Relaxed point defects in Cu2MgSnTe4 (I-42m)

Each is one defect in a periodic cell, named by the atoms that it adds and removes. Nearby atoms may have rearranged, and its site needn't be the most stable one. Unless it was free, the lattice is the bulk crystal's, which may come from another functional.

One interstitial Mg atom (Cu12Mg7Sn6Te24), relaxed in r2SCAN+rVV10:
49
Lattice="3.0986 -9.2959 -6.1495 3.0986 9.2959 -6.1495 9.2959 -3.0986 6.1495" pbc="T T T"
Mg 6.186 -0.063 -12.25
Cu 6.193 -3.142 -9.175
Cu 9.303 -0.013 -9.227
Te 4.787 1.424 -7.99
Te 7.876 -1.681 -7.878
Te 4.66 -4.655 -7.728
Mg 3.268 2.833 -6.338
Sn 6.316 -0.063 -6.187
Sn 6.283 -6.283 -6.088
Mg 3.084 -3.055 -6.057
Sn 12.417 -0.013 -6.118
Mg 9.297 3.089 -6.092
Mg 9.282 -3.088 -5.986
Te 4.514 4.593 -4.568
Te 13.894 -4.753 -4.477
Te 4.632 -7.77 -4.405
Te 10.898 -1.552 -4.366
Te 4.687 -1.525 -4.398
Te 7.765 1.556 -4.363
Te 7.756 -4.702 -4.327
Cu 6.165 3.16 -3.163
Cu 3.121 -6.151 -3.113
Cu 12.412 -3.183 -3.073
Cu 9.322 -6.252 -2.98
Cu 6.174 -3.129 -3.038
Cu 3.142 0.015 -3.04
Cu 9.342 0.003 -3.017
Cu 12.35 3.068 -2.964
Te 7.313 5.143 -2.05
Te 4.71 1.59 -1.773
Te 10.851 -10.891 -1.686
Te 7.727 -7.774 -1.665
Te 4.639 -4.669 -1.676
Te 10.859 -4.666 -1.677
Te 7.792 -1.602 -1.746
Te 1.543 -1.521 -1.742
Te 10.924 1.425 -1.566
Sn 8.944 3.36 -0.421
Mg 6.323 0.06 -0.103
Sn 3.098 -3.044 -0.009
Sn 9.272 -3.134 0.054
Mg 10.74 1.606 1.471
Te 4.686 -1.372 1.576
Te 10.903 -1.515 1.729
Te 7.777 1.54 1.742
Te 10.821 -7.714 1.763
Te 7.703 -4.654 1.824
Cu 6.164 -2.951 2.953
Cu 9.318 -0.011 3.178

One interstitial Mg atom (Cu32Mg17Sn16Te64, charge +2), relaxed in r2SCAN+rVV10:
129
Lattice="0 -12.3945 -12.2989 -12.3945 0 -12.2989 12.3945 0 -12.2989" pbc="T T T"
Te -1.567 -10.838 -32.491
Te 1.58 -10.854 -29.073
Te -4.659 -10.833 -29.028
Te -1.577 -7.748 -29.025
Cu 0.039 -9.285 -27.751
Cu 3.102 -12.39 -27.691
Cu 6.185 -9.289 -27.66
Cu 3.072 -6.192 -27.65
Cu -6.183 -9.283 -27.632
Cu -3.139 -6.241 -27.623
Te -1.437 -10.966 -26.491
Te -7.737 -10.865 -26.337
Te 4.639 -10.849 -26.332
Te 1.514 -7.748 -26.318
Te -1.55 -4.674 -26.345
Te -4.66 -7.763 -26.17
Sn -2.923 -9.497 -24.722
Mg 6.195 -12.375 -24.595
Mg 12.384 -12.387 -24.579
Sn 3.093 -9.291 -24.605
Mg 0.005 -6.168 -24.597
Mg 6.19 -6.192 -24.585
Sn 3.085 -3.098 -24.605
Mg -4.708 -7.705 -22.976
Te -10.851 -10.825 -22.853
Te -4.625 -10.826 -22.871
Te 1.522 -10.832 -22.88
Te 7.734 -10.836 -22.874
Te -1.586 -7.786 -22.887
Te -7.744 -7.678 -22.904
Te 4.639 -7.745 -22.868
Te -4.732 -4.667 -22.912
Te 1.542 -4.651 -22.869
Te -1.579 -1.554 -22.864
Cu 3.08 -12.384 -21.532
Cu 9.28 -12.383 -21.531
Cu -6.213 -9.269 -21.462
Cu -0.018 -9.302 -21.502
Cu 6.187 -9.293 -21.528
Cu 12.373 -9.287 -21.526
Cu -3.144 -6.201 -21.471
Cu 3.093 -6.196 -21.528
Cu 9.286 -6.199 -21.527
Cu -0.015 -3.101 -21.55
Cu 6.185 -3.104 -21.524
Te -1.556 -10.854 -20.152
Te -7.763 -10.839 -20.195
Te 4.627 -10.832 -20.189
Te 1.551 -7.753 -20.188
Te -10.871 -7.74 -20.172
Te 7.743 -7.749 -20.187
Te 4.639 -4.651 -20.18
Te -7.793 -4.605 -20.163
Te -1.573 -4.648 -20.206
Te 1.54 -1.556 -20.202
Te -4.66 -1.536 -20.181
Te -4.649 -7.756 -20.007
Sn -6.171 -12.37 -18.473
Sn 6.164 -12.385 -18.453
Mg -9.294 -9.258 -18.467
Mg 9.282 -9.293 -18.46
Sn -0.032 -6.226 -18.477
Sn 6.194 -6.205 -18.457
Mg -3.138 -3.108 -18.473
Mg 3.094 -3.095 -18.473
Sn -0.006 -0.002 -18.483
Mg -3.025 -9.367 -18.352
Mg 3.098 -9.292 -18.44
Sn -6.284 -6.111 -18.379
Mg 9.289 -3.109 -18.428
Te 1.508 -4.645 -16.779
Te -1.55 -1.589 -16.777
Te 4.643 -1.513 -16.777
Te -4.66 -10.847 -16.69
Te 1.548 -10.835 -16.716
Te 4.659 -7.755 -16.711
Te -7.772 -7.746 -16.694
Te -1.551 -7.734 -16.686
Te 7.745 -4.676 -16.709
Te -10.855 -4.646 -16.708
Te -4.649 -4.626 -16.692
Te -7.757 -1.546 -16.703
Cu 6.216 -3.048 -15.451
Cu -3.118 -0.049 -15.451
Cu 0.005 -9.296 -15.36
Cu -3.112 -6.19 -15.355
Cu 3.042 -6.217 -15.449
Cu -0.011 -3.106 -15.391
Cu 12.38 -3.097 -15.375
Cu 9.295 -0.004 -15.359
Cu -6.209 -3.082 -15.347
Te 4.518 -4.521 -14.194
Te 1.526 -1.531 -14.067
Te -1.544 -10.848 -14.021
Te -4.665 -7.738 -14.021
Te 1.547 -7.729 -14.023
Te -7.752 -4.651 -14.021
Te -1.548 -4.641 -14.029
Te -10.876 -1.542 -14.019
Te -4.654 -1.521 -14.014
Te 7.727 -1.549 -14.028
Mg 5.955 -5.977 -12.461
Sn -3.105 -9.293 -12.305
Sn 3.078 -9.334 -12.34
Mg -0.019 -6.194 -12.292
Sn -3.109 -3.098 -12.302
Sn 3.052 -3.059 -12.308
Sn 9.321 -3.09 -12.346
Mg -6.234 -0.017 -12.289
Mg 0.03 -0.034 -12.288
Te -1.56 -7.738 -10.576
Te -4.655 -4.644 -10.565
Te 1.535 -4.638 -10.575
Te -7.756 -1.557 -10.567
Te -1.565 -1.531 -10.579
Te 4.635 -1.537 -10.583
Cu 3.07 -6.167 -9.191
Cu -0.02 -3.09 -9.224
Cu 6.162 -3.082 -9.208
Cu -9.308 -0.004 -9.244
Cu -3.101 -0.007 -9.193
Te -1.574 -4.636 -7.885
Te -4.65 -1.569 -7.877
Te 1.545 -1.549 -7.888
Sn -0.026 -6.172 -6.148
Mg 3.059 -3.061 -6.117
Sn 0.011 -0.014 -6.139
Te -1.565 -1.547 -4.418
Cu 3.076 -0.005 -3.069

One interstitial Mg atom (Cu32Mg17Sn16Te64, charge +1, atomic moments summing to 0.7 μB), relaxed in r2SCAN+rVV10:
129
Lattice="0 -12.3945 -12.2989 -12.3945 0 -12.2989 12.3945 0 -12.2989" pbc="T T T"
Te -1.566 -10.828 -32.484
Te 1.546 -10.871 -29.091
Te -4.652 -10.831 -29.029
Te -1.572 -7.709 -29.029
Cu -0.034 -9.337 -27.777
Cu -3.11 -12.382 -27.677
Cu -3.083 -6.155 -27.632
Te 1.662 -7.859 -26.513
Te 4.658 -10.86 -26.376
Te -4.664 -7.725 -26.351
Te -7.746 -10.843 -26.326
Te -1.535 -10.843 -26.342
Te -1.564 -4.639 -26.163
Mg 0.191 -6.39 -24.809
Mg -6.199 -12.383 -24.594
Mg 6.165 -12.347 -24.608
Sn -3.116 -9.277 -24.644
Sn 3.132 -9.328 -24.64
Mg -6.194 -6.203 -24.597
Mg -1.616 -4.606 -23.077
Te 1.567 -10.851 -22.894
Te 7.759 -10.852 -22.888
Te -10.879 -10.834 -22.898
Te -4.633 -10.829 -22.88
Te 4.659 -7.752 -22.908
Te -7.761 -7.72 -22.89
Te -1.47 -7.72 -22.93
Te -4.644 -4.675 -22.855
Te 1.514 -4.713 -22.943
Te -1.573 -1.572 -22.899
Cu -9.31 -12.376 -21.577
Cu -6.216 -9.289 -21.574
Cu -3.094 -12.393 -21.543
Cu 0.035 -9.31 -21.522
Cu 6.205 -9.295 -21.542
Cu -3.054 -6.215 -21.477
Cu 3.104 -6.218 -21.549
Cu -6.196 -3.114 -21.503
Cu -0.013 -3.136 -21.508
Cu -3.094 -0.004 -21.522
Te -1.534 -10.853 -20.196
Te -7.765 -10.832 -20.226
Te 4.648 -10.84 -20.195
Te -4.645 -7.761 -20.211
Te 1.582 -7.765 -20.188
Te 7.755 -7.75 -20.196
Te -10.854 -7.74 -20.196
Te 4.656 -4.659 -20.207
Te -7.776 -4.634 -20.171
Te 1.548 -1.557 -20.234
Te -4.654 -1.543 -20.186
Te -1.555 -4.642 -20.042
Sn -6.208 -12.376 -18.508
Sn 6.192 -12.382 -18.453
Mg -9.301 -9.288 -18.486
Mg -3.052 -9.261 -18.504
Sn -6.176 -6.171 -18.488
Sn 6.217 -6.2 -18.459
Mg 3.066 -3.13 -18.523
Sn -0.021 -0.019 -18.497
Mg 3.129 -9.308 -18.442
Mg 9.296 -9.281 -18.447
Sn 0.072 -6.253 -18.4
Mg -3.164 -3.026 -18.386
Te 4.564 -1.529 -16.85
Te -4.68 -10.742 -16.842
Te -7.731 -7.73 -16.79
Te 1.551 -10.826 -16.727
Te -1.555 -7.747 -16.712
Te 4.648 -7.729 -16.73
Te -10.897 -4.618 -16.72
Te -4.655 -4.646 -16.707
Te 1.571 -4.628 -16.712
Te 7.757 -4.625 -16.727
Te -7.757 -1.536 -16.729
Te -1.542 -1.537 -16.707
Cu -3.095 -12.265 -15.527
Cu -9.263 -6.153 -15.473
Cu 6.119 -3.072 -15.512
Cu 3.094 -12.377 -15.381
Cu -6.217 -9.273 -15.401
Cu 0.01 -9.288 -15.367
Cu 6.183 -9.292 -15.384
Cu -3.099 -6.19 -15.37
Cu 3.125 -6.177 -15.363
Cu -6.206 -3.079 -15.379
Cu 0.001 -3.096 -15.369
Cu 3.091 -0.003 -15.416
Cu 12.333 -3.106 -15.322
Te 7.496 -1.256 -14.359
Te -10.872 -1.528 -14.054
Te -1.551 -10.845 -14.046
Te -4.658 -7.745 -14.044
Te 1.552 -7.721 -14.034
Te -7.75 -4.652 -14.046
Te -1.543 -4.649 -14.029
Te 4.689 -4.625 -14.04
Te -4.655 -1.536 -14.028
Te 1.558 -1.54 -14.041
Sn 8.957 -2.816 -12.507
Sn -3.094 -9.286 -12.319
Sn 3.089 -9.286 -12.313
Mg -6.186 -6.184 -12.314
Mg 0.005 -6.189 -12.295
Sn -9.314 -3.07 -12.348
Sn -3.092 -3.091 -12.311
Sn 3.111 -3.095 -12.317
Mg 0.006 -0.005 -12.309
Mg 12.381 -0.006 -12.305
Te -1.555 -7.734 -10.585
Te -4.647 -4.641 -10.589
Te 1.552 -4.631 -10.585
Te -7.76 -1.556 -10.583
Te 4.681 -1.557 -10.588
Te -1.541 -1.542 -10.585
Cu -0.018 -9.288 -9.234
Cu -3.102 -6.19 -9.239
Cu 3.088 -6.183 -9.233
Cu -6.197 -3.095 -9.246
Cu 0.001 -3.093 -9.235
Cu 3.113 -0.015 -9.24
Te -1.559 -4.633 -7.892
Te 1.564 -1.557 -7.892
Te -4.646 -1.546 -7.906
Sn -0.008 -6.189 -6.17
Mg -3.099 -3.082 -6.164
Sn 0.025 -0.007 -6.157
Mg 3.081 -3.098 -6.13
Te -1.562 -1.536 -4.431
